Relaxed structures: amorphous Si79Mg21 oxynitride with 64% N

A learned potential made each cell by melting and quenching, and DFT then relaxed it at 0 K.

A cell of the glass, with its volume free (Mg9N36O21Si33), relaxed in r2SCAN+rVV10:
99
Lattice="10.4615 0 0 0 10.4615 0 0 0 10.4615" pbc="T T T"
Si 3.307 1.773 0.434
Mg 1.503 4.184 0.366
Si 8.205 7.268 0.352
O 5.914 4.089 0.484
N 3.32 5.202 0.675
N 9.937 7.287 0.715
Si 7.174 10.102 0.713
O 2.882 0.246 0.928
Si 7.38 4.642 0.977
N 10.449 1.569 1.119
Si 10.095 10.364 1.162
Si 2.925 6.782 1.254
Si 4.556 4.302 1.392
N 7.221 6.291 1.395
N 4.445 7.522 1.537
O 5.7 10.069 1.501
N 3.826 2.746 1.722
N 8.501 10.324 1.866
N 0.579 3.991 2.098
N 0.783 9.477 2.133
O 7.84 3.768 2.243
Si 0.324 7.771 2.176
Si 5.802 6.719 2.397
Si 4.911 8.939 2.423
Si 0.325 2.407 2.514
N 1.606 6.658 2.505
Si 2.209 10.392 2.506
N 5.14 5.128 2.858
N 1.811 1.531 3.109
Si 1.133 5.098 3.246
N 3.525 9.583 3.249
Si 3.054 2.692 3.29
O 9.635 7.754 3.329
Si 8.455 0.603 3.424
N 6.019 8.08 3.407
O 7.099 1.535 3.578
N 9.483 2.065 3.605
Si 7.953 2.964 3.623
N 2.571 4.297 3.79
Si 4.242 4.656 4.256
N 4.278 2.811 4.523
O 0.036 5.082 4.473
Si 9.245 8.374 4.763
N 8.707 10.03 4.809
Si 3.706 9.642 4.992
N 7.827 3.815 5.066
Mg 6.507 8.807 5.226
Mg 8.743 5.607 5.285
O 2.232 10.249 5.315
N 5.038 0.112 5.416
Mg 10.278 3.163 5.439
O 8.093 7.443 5.375
N 4.19 5.453 5.686
Si 4.661 1.684 5.782
O 0.073 8.18 5.77
N 0.221 1.273 6.149
N 3.89 8.306 6.056
Si 9.211 0.544 6.248
Mg 2.905 3.88 6.232
Si 1.73 0.718 6.528
Si 7.261 3.074 6.5
Si 3.449 6.702 6.468
O 8.026 1.587 6.577
O 5.712 2.542 6.682
N 3.1 1.769 6.904
O 1.071 3.686 6.876
N 1.791 6.332 6.931
Si 0.284 7.16 7.001
O 6.387 8.523 7.177
N 9.708 5.693 7.257
O 9.193 9.916 7.536
Si 4.826 8.516 7.561
Si 0.818 5.006 7.711
N 7.585 3.969 7.861
O 1.542 10.158 7.875
O 4.236 6.985 8.002
O 3.368 4.095 8.219
Mg 7.84 8.5 8.385
Si 3.186 2.521 8.486
N 0.085 7.948 8.508
Si 0.085 9.619 8.454
Si 8.494 5.139 8.57
N 4.533 9.666 8.771
O 9.835 2.315 8.935
Mg 3.231 5.813 9.198
O 8.108 6.612 9.203
Si 5.401 0.517 9.314
Mg 7.959 2.485 9.282
N 0.873 5.371 9.366
N 4.359 1.814 9.545
Mg 2.723 9.42 9.735
N 1.977 2.3 9.818
N 6.916 0.817 9.914
Si 0.363 1.625 9.933
Si 0.633 7.005 9.891
N 0.12 10.309 9.959
O 8.438 4.388 10.196
N 2.169 7.582 10.378
N 7.591 8.725 10.364

A cell of the glass, with its volume free (Mg9N38O20Si34), relaxed in r2SCAN+rVV10:
101
Lattice="10.4845 0 0 0 10.4845 0 0 0 10.4845" pbc="T T T"
N 9.175 1.818 0.121
O 5.096 2.546 0.13
Si 9.891 6.16 0.114
N 9.309 4.517 0.277
Si 5.747 3.98 0.587
N 8.457 7.141 0.762
Si 4.351 1.225 0.888
O 4.323 4.843 0.892
Si 1.439 10.428 0.926
N 5.745 0.158 1.085
N 1.736 3.492 1.231
Si 3.113 7.732 1.439
Mg 9.08 9.182 1.369
N 0.274 6.441 1.545
N 1.939 8.938 1.534
O 4.663 8.178 1.699
N 6.895 3.923 1.834
Si 8.578 4.121 1.819
Si 9.631 1.544 1.863
N 0.861 1.1 2.075
N 8.492 0.386 2.279
Si 9.282 6.839 2.31
N 3.679 1.62 2.4
Si 6.85 0.113 2.479
Si 2.06 2.343 2.488
O 2.795 6.643 2.617
N 9.483 3.024 2.723
Mg 0.639 4.655 2.845
O 8.71 5.437 2.808
Mg 3.518 4.89 2.91
O 5.881 6.217 2.933
Si 5.53 7.826 3.018
N 6.854 8.918 3.044
Mg 1.126 7.631 3.151
Si 6.361 4.676 3.324
N 9.455 8.152 3.332
N 5.019 3.727 3.632
Si 4.772 2.049 3.676
N 6.198 1.051 3.764
N 2.123 3.463 3.826
O 0.594 5.988 4.291
O 4.564 8.075 4.262
Si 8.077 8.586 4.256
Mg 8.545 2.877 4.584
N 7.363 4.549 4.678
O 7.331 7.319 5.052
N 4.027 1.952 5.244
Si 6.738 0.475 5.384
Si 2.903 3.315 5.399
N 8.199 9.928 5.408
Si 7.631 5.848 5.731
Si 4.445 8.672 5.749
Mg 5.728 3.544 5.756
Si 0.348 6.207 5.842
N 2.971 9.63 5.833
N 5.397 10.132 6.04
N 7.169 1.974 6.105
N 3.807 4.588 6.113
Si 3.913 0.551 6.21
O 9.659 2.827 6.39
N 9.199 6.149 6.438
O 0.372 10 6.443
O 1.825 2.592 6.46
N 1.214 7.425 6.597
O 0.894 4.881 6.777
N 4.554 7.432 6.846
Si 1.689 9.039 6.825
Si 9.275 9.928 6.81
Si 4.676 5.765 6.937
N 6.401 5.232 6.956
Si 0.577 3.32 7.13
Si 8.331 2.176 7.285
O 3.629 1.076 7.749
O 9.088 8.608 7.731
Si 9.33 7.02 7.949
N 8.94 0.721 7.98
Mg 1.811 6.104 8.065
Si 7.204 4.921 8.447
N 8.09 3.414 8.461
N 2.329 9.21 8.452
O 4.326 5.719 8.6
N 7.968 6.423 8.727
Mg 4.306 7.93 8.794
Si 3.305 0.012 8.936
N 0.394 3.13 8.866
N 0.09 6.679 9.131
O 4.906 9.866 9.192
O 2.424 4.599 9.409
Si 9.181 0.343 9.688
Si 9.303 3.218 9.682
N 6.435 5.098 9.983
Mg 1.218 8.256 9.951
O 7.79 9.903 10.026
Si 1.518 3.471 10.116
Si 3.625 5.558 10.064
O 6.113 7.972 10.072
Si 7.182 6.718 10.185
Si 6.172 9.652 10.243
N 3.058 7.085 10.328
N 0.006 9.955 10.417
N 2.909 0.698 10.47

A cell of the glass, with its volume free (Mg8N36O20Si33), relaxed in r2SCAN+rVV10:
97
Lattice="10.3729 0 0 0 10.3729 0 0 0 10.3729" pbc="T T T"
Si 10.002 1.299 0.011
O 4.797 1.737 0.207
Mg 2.404 7.273 0.23
Si 9.146 4.116 0.311
Si 10.079 7.182 0.252
N 7.56 3.756 0.727
N 1.195 1.233 0.785
Si 5.001 6.391 0.838
N 6.723 6.501 0.827
N 8.599 0.862 0.874
Si 1.402 4.946 0.856
N 9.043 8.399 1.03
Si 2.205 10.143 1.235
N 2.588 3.766 1.314
N 0.12 3.917 1.366
N 0.893 6.633 1.431
N 5.152 4.879 1.649
Si 6.902 4.952 1.718
Si 4.79 1.412 1.778
Si 1.318 2.672 1.79
O 3.639 6.892 1.772
O 3.522 0.427 2.149
O 6.288 0.956 2.139
Si 7.91 1.001 2.385
Si 3.893 4.027 2.354
N 1.413 9.292 2.451
Si 8.495 8.398 2.69
Si 0.906 7.73 2.837
O 4.58 2.631 2.853
O 8.131 9.901 2.971
N 7.654 5.003 3.265
O 8.436 2.131 3.378
N 1.525 2.299 3.422
Si 3.37 6.541 3.413
N 9.704 7.517 3.579
N 3.144 4.866 3.672
N 7.313 7.657 3.847
Mg 2.54 0.484 3.939
O 1.974 7.162 3.942
O 4.619 7.435 3.914
Si 8.336 6.291 4.074
Mg 7.125 3.331 4.347
Si 1.951 3.681 4.417
Mg 9.988 1.854 4.603
Si 5.888 8.135 4.614
O 6.074 9.742 4.797
N 0.438 4.033 5.1
O 8.872 0.024 5.229
O 3.104 3.03 5.442
Si 7.295 0.247 5.601
Mg 9.301 8.503 5.568
N 3.235 9.639 5.623
O 1.224 0.95 5.742
N 6.819 1.834 5.673
N 8.721 6.17 5.782
Si 10.134 5.063 6.218
O 5.371 7.683 6.206
N 6.297 4.398 6.38
Si 1.822 9.908 6.459
Si 4.134 8.722 6.712
Si 6.184 2.733 6.932
Si 7.657 5.225 6.922
N 0.557 8.746 6.866
Si 3.46 3.222 7.001
O 7.333 9.735 7.009
O 9.788 1.82 7.139
N 0.992 5.838 7.153
Si 1.026 1.721 7.285
N 9.028 4.308 7.321
O 3.488 4.838 7.499
N 4.682 2.304 7.615
Mg 5.053 5.98 7.722
Si 1.323 7.377 7.722
N 1.878 3.075 7.786
N 2.995 7.886 7.75
N 1.721 0.314 8.064
Si 8.909 2.831 8.078
O 7.3 2.512 8.236
Si 1.922 4.774 8.194
N 4.924 9.433 8.161
O 7.016 5.99 8.292
Si 6.643 9.415 8.417
Si 0.481 9.503 8.554
Mg 3.876 0.958 9.006
N 7.659 8.306 9.238
Si 3.913 8.473 9.198
N 0.638 7.928 9.272
N 9.676 10.344 9.315
O 6.919 0.134 9.616
N 9.645 2.812 9.585
N 1.816 5.429 9.689
Si 7.6 6.674 9.736
N 4.482 6.966 9.706
N 9.114 5.851 10.111
Mg 6.798 2.067 10.188
N 3.007 9.37 10.302
Si 8.361 9.664 10.267

A cell of the glass, with its volume free (Mg9N36O21Si33), relaxed in r2SCAN+rVV10:
99
Lattice="10.3979 0 0 0 10.3979 0 0 0 10.3979" pbc="T T T"
Si 8.967 4.348 0.155
N 5.531 7.961 0.35
O 8.12 8.818 0.385
O 0.291 4.868 0.516
O 0.335 9.19 0.451
N 8.674 2.801 0.593
O 2.842 9.066 0.56
Si 6.562 9.374 0.599
N 1.401 2.617 0.753
Si 1.499 8.031 0.835
Si 2.398 1.178 0.909
O 7.813 5.3 0.904
N 3.184 6.749 1.225
Si 4.04 8.179 1.289
N 3.975 1.459 1.474
Si 1.447 4.06 1.608
N 3.242 4.217 1.693
Mg 7.417 7.127 1.737
N 6.094 3.03 1.757
Si 7.929 2.542 2.047
Si 6.736 4.614 2.065
O 1.685 0.437 2.16
N 5.669 5.832 2.238
Si 4.328 2.869 2.341
Si 3.977 5.671 2.276
N 6.72 9.428 2.346
O 1.075 7.775 2.408
N 0.568 4.391 3.014
N 9.002 6.731 3.047
N 4.166 8.643 2.984
N 8.437 1.306 3.06
N 8.042 4.04 3.129
Mg 0.169 0.78 3.247
O 9.534 9.365 3.161
Si 8.055 10.088 3.28
Si 9.367 5.142 3.441
Si 10.199 7.853 3.431
Mg 3.135 0.109 3.484
Si 5.674 9.309 3.794
N 4.029 3.117 4.011
N 3.621 5.94 3.96
Si 4.048 7.507 4.374
N 4.949 0.239 4.658
Si 0.731 3.895 4.664
O 5.649 7.828 4.735
N 0.312 2.287 4.84
Mg 8.4 2.809 4.84
N 7.354 9.702 4.779
Si 3.696 4.507 4.912
N 1.441 10.215 4.865
N 0.356 7.659 5.091
N 9.807 4.909 5.154
Si 6.422 0.526 5.529
O 2.067 4.389 5.457
Mg 4.44 2.102 5.688
N 6.666 2.22 5.728
Si 1.565 8.762 5.727
N 3.189 8.05 5.753
Si 0.9 1.085 5.862
Si 9.972 6.401 6.067
Mg 7.088 8.068 6.142
N 4.315 4.572 6.504
N 8.481 6.784 6.694
O 10.024 0.726 6.872
O 2.234 1.368 6.868
Mg 2.511 5.45 7.102
N 6.495 0.28 7.247
Si 3.863 8.208 7.377
Si 6.694 2.013 7.456
O 6.919 4.834 7.482
N 0.671 6.315 7.467
N 1.507 9.138 7.498
Si 5.391 4.387 7.803
N 5.606 8.094 7.842
O 8.185 2.348 7.977
Si 8.072 5.857 8.025
N 3.92 9.828 7.98
Si 2.442 0.186 8.063
Si 9.484 1.462 8.224
O 3.251 6.963 8.196
Si 0.744 7.843 8.325
N 5.455 2.77 8.364
Si 5.581 9.858 8.384
O 0.198 2.596 8.532
O 9.622 8.373 8.641
O 1.89 4.36 8.988
N 9.26 5.039 8.999
O 5.058 5.516 9.124
Si 0.495 5.516 9.183
O 7.361 6.755 9.209
Si 5.795 7.053 9.235
O 9.255 0.421 9.421
N 2.276 1.121 9.486
Si 1.481 2.674 9.473
Mg 3.177 5.832 9.846
N 1.183 7.013 9.813
N 6.059 0.086 9.892
Si 9.43 9.313 9.934
Mg 5.445 1.967 10.347

A cell of the glass, with its volume free (Mg9N38O20Si34), relaxed in r2SCAN+rVV10:
101
Lattice="10.3771 0 0 0 10.3771 0 0 0 10.3771" pbc="T T T"
Si 6.429 4.546 0.015
Si 3.193 1.176 0.116
N 9.612 1.193 0.501
N 1.85 0.275 0.764
O 2.894 5.33 0.88
N 10.053 6.048 1.032
N 4.622 1.254 1.245
Si 0.19 7.747 1.219
N 6.778 9.643 1.23
Si 2.526 3.779 1.297
N 3.998 8.966 1.34
N 6.263 3.726 1.47
Si 10.053 2.163 1.809
Si 5.222 10.085 1.838
Si 2.396 9.484 1.924
N 0.97 3.467 1.951
Mg 3.447 6.948 2.013
Si 5.112 2.632 2.073
N 8.922 3.462 2.118
N 1.618 7.966 2.126
N 9.47 8.684 2.185
Si 10.155 4.758 2.261
Si 7.768 8.821 2.389
N 3.668 3.411 2.639
Si 7.374 3.649 2.742
N 4.914 5.913 2.936
O 7.131 7.468 2.997
N 2.605 0.073 3.236
N 10.319 1.177 3.296
Mg 2.33 1.986 3.425
O 6.366 2.287 3.358
Si 9.777 9.877 3.423
N 8.083 9.976 3.643
N 5.418 10.208 3.551
Si 3.859 4.887 3.719
O 2.421 5.677 3.707
Si 6.304 6.279 3.748
N 7.362 4.877 3.897
N 10.144 5.374 3.852
Mg 1.054 7.168 3.993
Si 6.829 0.496 4.218
Si 3.849 10.28 4.292
O 0.244 8.997 4.611
Si 8.845 4.773 4.793
O 3.605 8.732 4.807
Si 0.041 1.982 4.858
O 1.426 2.876 4.879
O 3.794 1.372 5.041
Mg 1.39 4.797 5.15
N 9.079 3.04 5.194
N 4.15 4.397 5.345
O 5.91 6.655 5.297
Mg 5.391 2.469 5.485
N 7.039 0.96 5.771
N 0.25 0.772 6.082
O 8.739 5.753 6.12
Si 4.843 5.767 6.201
O 0.874 6.439 6.174
Si 0.49 9.465 6.22
Si 8.054 2.222 6.404
Si 3.625 8.624 6.421
Mg 2.919 2.506 6.475
O 6.873 3.342 6.618
O 3.728 6.971 6.656
O 1.974 8.913 6.779
Si 9.782 6.735 6.875
N 4.784 9.66 6.971
N 9.681 8.526 7.094
Mg 6.821 9.263 7.057
N 4.69 2.181 7.548
N 5.56 5.14 7.588
Si 0.128 1.585 7.661
N 1.361 2.709 7.689
N 8.903 2.018 7.808
O 6.957 7.411 7.751
Si 5.755 3.456 7.855
Mg 2.007 6.815 7.868
Si 4.953 0.55 8.128
N 2.624 5.01 8.593
N 9.919 6.577 8.583
O 0.484 0.321 8.651
Si 6.447 6.218 8.656
N 6.566 0.313 8.812
Si 9.598 8.266 8.862
Si 1.668 3.697 8.985
N 3.769 0.074 9.321
O 6.427 3.211 9.35
Mg 7.975 1.71 9.519
N 3.077 7.47 9.511
O 8.206 8.722 9.545
O 0.126 4.132 9.603
N 7.769 5.409 9.73
Si 3.55 5.849 9.731
O 5.551 8.392 9.667
Si 9.522 5.438 9.816
Si 3.984 8.791 9.931
Si 6.791 9.415 9.884
N 5.28 5.73 9.997
N 0.254 8.698 10.139
Si 0.391 0.071 10.27
N 2.675 2.812 10.269
